Hexagonal Zr2SnN from first principles

This crystal was modelled from Ti2SnN (P63/mmc; itself a constructed crystal) by replacing Ti by Zr.

The DFT code relaxed the cell in r2SCAN, with the DFT code's soft PAW datasets, plane waves to 500 eV, Gaussian smearing of 0.1 eV. A copy was also relaxed with the hybrid HSE06 and PBEsol.

Computing times, on virtual CPUs of a shared AMD EPYC server
Method | k-points | One run
r2SCAN | 14×14×3 | 52 s on 1 CPU
PBEsol | 14×14×3 | 35 s on 1 CPU
r2SCAN+SOC | 14×14×3 | 3.8 min on 2 CPUs
HSE06 | 11×11×3 | 41 s on 6 CPUs
HSE12s | 11×11×3 | 58 s on 6 CPUs
One run is the wall time to compute the 8-atom cell from scratch, at fixed geometry with those k-points, plus any analysis of its bands, orbitals and charges, which differs between methods.

The resistivity is only the part that phonons cause in a perfect, ordered crystal, by the Boltzmann equation with harmonic phonons and no thermal expansion. In tests, half of 74 compounds measured 1.1 to 2 times r2SCAN's value, or 1.2 to 2.1 times PBEsol's, in part from their defects. A quarter measured more, carbides often several times as much, and a few about a third less than was computed. The mean over directions is the inverse of the mean conductivity, and is near a polycrystal's value. HSE06 tends to make a metal's bands too wide and its moments too large, so a GGA is often nearer to measurement.

The crystal is hexagonal (P63/mmc). Its primitive cell in extended XYZ format, in Å:
8
Lattice="3.3045 0 0 -1.6523 2.8618 0 0 0 14.634" pbc="T T T"
N 0 0 0
N 0 0 7.317
Zr 0 1.908 8.57
Zr 1.652 0.954 6.064
Zr 1.652 0.954 1.253
Zr 0 1.908 13.381
Sn 0 1.908 3.659
Sn 1.652 0.954 10.976

Property | r2SCAN | HSE06 | PBEsol
Formation energy (eV/atom) | −1.229 | −1.201 | −1.281
Volume per atom (Å³) | 17.30 | 17.12 | 16.87
Resistivity from phonons at 300 K (mean over directions), in μΩ cm | 20.3 | n/a | 16.2
Bulk modulus (GPa) | n/a | n/a | 152

It has no band gap in r2SCAN, and the states at the Fermi level are mainly Zr d. It has none in HSE06 or HSE12s either.

At 0 K, r2SCAN finds no imaginary vibration in a supercell of 400 atoms.